Relaxed structures: CdHg2In3Sb3S3

In CdHg2In3Sb3S3, every S atom was replaced by O, Se or Te. Each began in the structure of CdHg2In3Sb3S3, and the atoms and the lattice relaxed within its symmetry.

CdHg2In3Sb3S3 (Cm), relaxed in r2SCAN+rVV10:
{"group": "Cm", "cell": {"a": 7.679, "b": 13.346, "c": 7.536, "beta": 109.73}, "sites": [["Cd", "2a", 0.1584, 0.5, 0.9775], ["Hg", "4b", 0.1687, 0.1658, 0.0149], ["In", "2a", 0.1696, 0, 0.5307], ["In", "4b", 0.1834, 0.3364, 0.5311], ["S", "2a", 0.295, 0, 0.8833], ["S", "4b", 0.293, 0.3347, 0.8837], ["Sb", "2a", 0.2909, 0.5, 0.3725], ["Sb", "4b", 0.3012, 0.1663, 0.3979]]}

CdHg2In3Sb3S3 (Cm), relaxed in HSE06:
{"group": "Cm", "cell": {"a": 7.747, "b": 13.679, "c": 7.567, "beta": 109.87}, "sites": [["Cd", "2a", 0.1741, 0.5, 0.0293], ["Hg", "4b", 0.2003, 0.1431, 0.9689], ["In", "2a", 0.1505, 0, 0.4627], ["In", "4b", 0.1378, 0.3391, 0.4788], ["S", "2a", 0.037, 0, 0.1122], ["S", "4b", 0.0445, 0.3407, 0.1282], ["Sb", "2a", 0.0278, 0.5, 0.6336], ["Sb", "4b", 0.0195, 0.1655, 0.5957]]}

CdHg2In3Sb3O3 (Cm), relaxed in PBEsol:
{"group": "Cm", "cell": {"a": 7.917, "b": 13.893, "c": 7.312, "beta": 116.53}, "sites": [["Cd", "2a", 0.1713, 0.5, 0.0856], ["Hg", "4b", 0.2886, 0.1464, 0.9324], ["In", "2a", 0.127, 0, 0.4045], ["In", "4b", 0.1257, 0.3459, 0.4877], ["O", "2a", 0.4449, 0.5, 0.1099], ["O", "4b", 0.0438, 0.3782, 0.1807], ["Sb", "2a", 0.0145, 0.5, 0.651], ["Sb", "4b", 0.0099, 0.164, 0.5642]]}

CdHg2In3Sb3O3 (Cm), relaxed in r2SCAN+rVV10:
{"group": "Cm", "cell": {"a": 7.887, "b": 13.774, "c": 7.145, "beta": 114.95}, "sites": [["Cd", "2a", 0.1777, 0.5, 0.083], ["Hg", "4b", 0.2869, 0.146, 0.9391], ["In", "2a", 0.126, 0, 0.3991], ["In", "4b", 0.1239, 0.3437, 0.4871], ["O", "2a", 0.4516, 0.5, 0.1017], ["O", "4b", 0.0464, 0.3761, 0.1775], ["Sb", "2a", 0.0074, 0.5, 0.6454], ["Sb", "4b", 0.0082, 0.1624, 0.5721]]}

CdHg2In3Sb3O3 (Cm), relaxed in HSE06:
{"group": "Cm", "cell": {"a": 7.948, "b": 13.984, "c": 7.392, "beta": 116.39}, "sites": [["Cd", "2a", 0.1681, 0.5, 0.0776], ["Hg", "4b", 0.2876, 0.15, 0.9346], ["In", "2a", 0.1276, 0, 0.4134], ["In", "4b", 0.1266, 0.3462, 0.4806], ["O", "2a", 0.4473, 0.5, 0.1248], ["O", "4b", 0.0395, 0.3786, 0.1777], ["Sb", "2a", 0.0162, 0.5, 0.6434], ["Sb", "4b", 0.0135, 0.1663, 0.5679]]}

CdHg2In3Sb3Se3 (Cm), relaxed in PBEsol:
{"group": "Cm", "cell": {"a": 7.791, "b": 13.492, "c": 7.7, "beta": 109.72}, "sites": [["Cd", "2a", 0.1628, 0.5, 0.9897], ["Hg", "4b", 0.1727, 0.1664, 0.0189], ["In", "2a", 0.1676, 0, 0.5221], ["In", "4b", 0.1779, 0.3358, 0.5231], ["Sb", "2a", 0.2911, 0.5, 0.3753], ["Sb", "4b", 0.2993, 0.1665, 0.3957], ["Se", "2a", 0.2942, 0, 0.885], ["Se", "4b", 0.2954, 0.3335, 0.8858]]}

CdHg2In3Sb3Se3 (Cm), relaxed in r2SCAN+rVV10:
{"group": "Cm", "cell": {"a": 7.795, "b": 13.524, "c": 7.713, "beta": 109.65}, "sites": [["Cd", "2a", 0.1618, 0.5, 0.9876], ["Hg", "4b", 0.1733, 0.1663, 0.0224], ["In", "2a", 0.1668, 0, 0.5215], ["In", "4b", 0.179, 0.3361, 0.5226], ["Sb", "2a", 0.2907, 0.5, 0.374], ["Sb", "4b", 0.3002, 0.1664, 0.3976], ["Se", "2a", 0.2929, 0, 0.883], ["Se", "4b", 0.2946, 0.3334, 0.884]]}

CdHg2In3Sb3Se3 (Cm), relaxed in HSE06:
{"group": "Cm", "cell": {"a": 7.873, "b": 13.639, "c": 7.702, "beta": 109.94}, "sites": [["Cd", "2a", 0.1636, 0.5, 0.9903], ["Hg", "4b", 0.1728, 0.166, 0.0231], ["In", "2a", 0.1666, 0, 0.5189], ["In", "4b", 0.1771, 0.336, 0.5189], ["Sb", "2a", 0.2927, 0.5, 0.3781], ["Sb", "4b", 0.3007, 0.1664, 0.3995], ["Se", "2a", 0.2939, 0, 0.8829], ["Se", "4b", 0.2941, 0.3333, 0.883]]}

CdHg2In3Sb3Te3 (Cm), relaxed in PBEsol:
{"group": "Cm", "cell": {"a": 7.972, "b": 13.808, "c": 7.992, "beta": 109.42}, "sites": [["Cd", "2a", 0.1693, 0.5, 0.0089], ["Hg", "4b", 0.1766, 0.1665, 0.0297], ["In", "2a", 0.1653, 0, 0.5088], ["In", "4b", 0.1722, 0.335, 0.5097], ["Sb", "2a", 0.2927, 0.5, 0.3794], ["Sb", "4b", 0.2982, 0.1666, 0.3936], ["Te", "2a", 0.2927, 0, 0.8849], ["Te", "4b", 0.2963, 0.3325, 0.8857]]}

CdHg2In3Sb3Te3 (Cm), relaxed in r2SCAN+rVV10:
{"group": "Cm", "cell": {"a": 7.981, "b": 13.824, "c": 8.007, "beta": 109.41}, "sites": [["Cd", "2a", 0.165, 0.5, 0.993], ["Hg", "4b", 0.1554, 0.1665, 0.9667], ["In", "2a", 0.1696, 0, 0.4923], ["In", "4b", 0.1608, 0.3353, 0.4911], ["Sb", "2a", 0.0414, 0.5, 0.6219], ["Sb", "4b", 0.0343, 0.1665, 0.6043], ["Te", "2a", 0.0423, 0, 0.1172], ["Te", "4b", 0.0372, 0.3322, 0.1161]]}

CdHg2In3Sb3Te3 (Cm), relaxed in HSE06:
{"group": "Cm", "cell": {"a": 8.019, "b": 13.888, "c": 8.053, "beta": 109.4}, "sites": [["Cd", "2a", 0.1635, 0.5, 0.9893], ["Hg", "4b", 0.1564, 0.1666, 0.9693], ["In", "2a", 0.1678, 0, 0.4915], ["In", "4b", 0.1615, 0.3347, 0.4909], ["Sb", "2a", 0.0397, 0.5, 0.6177], ["Sb", "4b", 0.035, 0.1665, 0.6061], ["Te", "2a", 0.0415, 0, 0.1169], ["Te", "4b", 0.0377, 0.3324, 0.1164]]}

CdHg2In3Sb3Se3 (Cm), held on the lattice of CdHg2In3Sb3S3, relaxed in r2SCAN:
{"group": "Cm", "cell": {"a": 7.731, "b": 13.43, "c": 7.578, "beta": 109.79}, "sites": [["Cd", "2a", 0.1734, 0.5, 0.0156], ["Hg", "4b", 0.1597, 0.1666, 0.9795], ["In", "2a", 0.1679, 0, 0.4801], ["In", "4b", 0.1543, 0.3361, 0.4779], ["Sb", "2a", 0.0438, 0.5, 0.627], ["Sb", "4b", 0.0325, 0.1663, 0.6008], ["Se", "2a", 0.0409, 0, 0.1152], ["Se", "4b", 0.0374, 0.3335, 0.1133]]}

CdHg2In3Sb3Se3 (Cm), held on the lattice of CdHg2In3Sb3S3, relaxed in PBEsol:
{"group": "Cm", "cell": {"a": 7.671, "b": 13.287, "c": 7.528, "beta": 109.85}, "sites": [["Cd", "2a", 0.1737, 0.5, 0.0159], ["Hg", "4b", 0.1602, 0.1667, 0.9826], ["In", "2a", 0.1681, 0, 0.4795], ["In", "4b", 0.1543, 0.3359, 0.4765], ["Sb", "2a", 0.0446, 0.5, 0.6283], ["Sb", "4b", 0.033, 0.1663, 0.6024], ["Se", "2a", 0.0404, 0, 0.1131], ["Se", "4b", 0.0358, 0.3333, 0.1105]]}

CdHg2In3Sb3Se3 (Cm), held on the lattice of CdHg2In3Sb3S3, relaxed in r2SCAN+rVV10:
{"group": "Cm", "cell": {"a": 7.677, "b": 13.349, "c": 7.535, "beta": 109.71}, "sites": [["Cd", "2a", 0.1581, 0.5, 0.9821], ["Hg", "4b", 0.1737, 0.1668, 0.0205], ["In", "2a", 0.1646, 0, 0.5196], ["In", "4b", 0.1802, 0.3361, 0.5228], ["Sb", "2a", 0.2884, 0.5, 0.3708], ["Sb", "4b", 0.3015, 0.1662, 0.3996], ["Se", "2a", 0.291, 0, 0.8851], ["Se", "4b", 0.2967, 0.3334, 0.8879]]}

CdHg2In3Sb3Se3 (Cm), held on the lattice of CdHg2In3Sb3S3, relaxed in HSE06:
{"group": "Cm", "cell": {"a": 7.746, "b": 13.681, "c": 7.565, "beta": 109.86}, "sites": [["Cd", "2a", 0.1623, 0.5, 0.9881], ["Hg", "4b", 0.1713, 0.1661, 0.0195], ["In", "2a", 0.1686, 0, 0.5185], ["In", "4b", 0.1793, 0.3356, 0.5191], ["Sb", "2a", 0.2927, 0.5, 0.3784], ["Sb", "4b", 0.3014, 0.1664, 0.3998], ["Se", "2a", 0.2922, 0, 0.8856], ["Se", "4b", 0.2933, 0.3333, 0.886]]}
